Relaxed structures: LiCd2InTe4

In LiCd2InTe4, a fraction x of the Te atoms was replaced by Se. Every composition used one cell of 8 atoms with 4 of these sites, and the atoms and the lattice relaxed.

LiCd2InTe4 (I-42m), relaxed in AM05 (VASP):
{"group": "I-42m", "cell": {"a": 6.501, "c": 12.843}, "sites": [["Cd", "4d", 0, 0.5, 0.25], ["In", "2b", 0, 0, 0.5], ["Li", "2a", 0, 0, 0], ["Te", "8i", 0.247, 0.247, 0.8778]]}

LiCd2InTe4 (I-42m), relaxed in N12 (VASP):
{"group": "I-42m", "cell": {"a": 6.489, "c": 12.819}, "sites": [["Cd", "4d", 0, 0.5, 0.25], ["In", "2b", 0, 0, 0.5], ["Li", "2a", 0, 0, 0], ["Te", "8i", 0.2469, 0.2469, 0.8784]]}

LiCd2InTe4 (I-42m), relaxed in optB88-vdW (CP2K):
{"group": "I-42m", "cell": {"a": 6.561, "c": 13.048}, "sites": [["Cd", "4d", 0, 0.5, 0.25], ["In", "2b", 0, 0, 0.5], ["Li", "2a", 0, 0, 0], ["Te", "8i", 0.2431, 0.2431, 0.8795]]}

LiCd2InTe3Se (Cm), relaxed in PBEsol (our DFT code):
{"group": "Cm", "cell": {"a": 9.019, "b": 8.929, "c": 7.672, "beta": 125.22}, "sites": [["Cd", "4b", 0.0073, 0.2585, 0.5087], ["In", "2a", 0.0089, 0.5, 0.998], ["Li", "2a", 0.4679, 0.5, 0.9779], ["Se", "2a", 0.126, 0.5, 0.7548], ["Te", "2a", 0.1296, 0, 0.7638], ["Te", "4b", 0.1265, 0.2401, 0.244]]}

LiCd2InTe3Se (Cm), relaxed in r2SCAN (our DFT code):
{"group": "Cm", "cell": {"a": 9.099, "b": 9.038, "c": 7.749, "beta": 125.35}, "sites": [["Cd", "4b", 0.0069, 0.2595, 0.5091], ["In", "2a", 0.0088, 0.5, 0.997], ["Li", "2a", 0.4704, 0.5, 0.9797], ["Se", "2a", 0.1262, 0.5, 0.7566], ["Te", "2a", 0.1307, 0, 0.7618], ["Te", "4b", 0.1251, 0.2429, 0.2434]]}

LiCd2InTe2Se2 (Fmm2), relaxed in PBEsol (our DFT code):
{"group": "Fmm2", "cell": {"a": 8.753, "b": 8.899, "c": 12.29}, "sites": [["Cd", "8b", 0.25, 0.25, 0.2409], ["In", "4a", 0, 0, 0.5017], ["Li", "4a", 0, 0, 0.0226], ["Se", "8c", 0, 0.2464, 0.6191], ["Te", "8d", 0.2353, 0, 0.8778]]}

LiCd2InTe2Se2 (Fmm2), relaxed in r2SCAN (our DFT code):
{"group": "Fmm2", "cell": {"a": 8.868, "b": 8.962, "c": 12.387}, "sites": [["Cd", "8b", 0.25, 0.25, 0.2406], ["In", "4a", 0, 0, 0.5027], ["Li", "4a", 0, 0, 0.0207], ["Se", "8c", 0, 0.2455, 0.6193], ["Te", "8d", 0.2387, 0, 0.8783]]}

LiCd2InTe2Se2 (Fmm2), relaxed in AM05 (VASP):
{"group": "Fmm2", "cell": {"a": 8.82, "b": 8.954, "c": 12.365}, "sites": [["Cd", "8b", 0.25, 0.25, 0.2412], ["In", "4a", 0, 0, 0.5025], ["Li", "4a", 0, 0, 0.0211], ["Se", "8c", 0, 0.2452, 0.6196], ["Te", "8d", 0.238, 0, 0.8775]]}

LiCd2InTe2Se2 (Fmm2), relaxed in N12 (VASP):
{"group": "Fmm2", "cell": {"a": 8.812, "b": 8.923, "c": 12.338}, "sites": [["Cd", "8b", 0.25, 0.25, 0.2411], ["In", "4a", 0, 0, 0.5024], ["Li", "4a", 0, 0, 0.0212], ["Se", "8c", 0, 0.2454, 0.619], ["Te", "8d", 0.2382, 0, 0.8781]]}

LiCd2InTe2Se2 (Fmm2), relaxed in optB88-vdW (CP2K):
{"group": "Fmm2", "cell": {"a": 8.94, "b": 9.03, "c": 12.534}, "sites": [["Cd", "8b", 0.25, 0.25, 0.2411], ["In", "4a", 0, 0, 0.5011], ["Li", "4a", 0, 0, 0.0211], ["Se", "8c", 0, 0.2489, 0.6183], ["Te", "8d", 0.2345, 0, 0.8794]]}

LiCd2InTeSe3 (Cm), relaxed in PBEsol (our DFT code):
{"group": "Cm", "cell": {"a": 8.635, "b": 8.703, "c": 7.388, "beta": 125.08}, "sites": [["Cd", "4b", 0.4987, 0.2411, 0.4908], ["In", "2a", 0.0097, 0.5, 0.0011], ["Li", "2a", 0.4909, 0.5, 0.0233], ["Se", "2a", 0.1351, 0.5, 0.7547], ["Se", "4b", 0.1241, 0.2497, 0.2391], ["Te", "2a", 0.1188, 0, 0.7612]]}

LiCd2InTeSe3 (Cm), relaxed in r2SCAN (our DFT code):
{"group": "Cm", "cell": {"a": 8.727, "b": 8.769, "c": 7.461, "beta": 125.25}, "sites": [["Cd", "4b", 0.4979, 0.2403, 0.4905], ["In", "2a", 0.0107, 0.5, 0.0022], ["Li", "2a", 0.4917, 0.5, 0.0211], ["Se", "2a", 0.1343, 0.5, 0.757], ["Se", "4b", 0.1231, 0.251, 0.2391], ["Te", "2a", 0.1215, 0, 0.7605]]}

LiCd2InSe4 (I-42m), relaxed in AM05 (VASP):
{"group": "I-42m", "cell": {"a": 6.065, "c": 11.952}, "sites": [["Cd", "4d", 0, 0.5, 0.25], ["In", "2b", 0, 0, 0.5], ["Li", "2a", 0, 0, 0], ["Se", "8i", 0.2474, 0.2474, 0.8797]]}

LiCd2InSe4 (I-42m), relaxed in N12 (VASP):
{"group": "I-42m", "cell": {"a": 6.047, "c": 11.922}, "sites": [["Cd", "4d", 0, 0.5, 0.25], ["In", "2b", 0, 0, 0.5], ["Li", "2a", 0, 0, 0], ["Se", "8i", 0.2473, 0.2473, 0.8803]]}
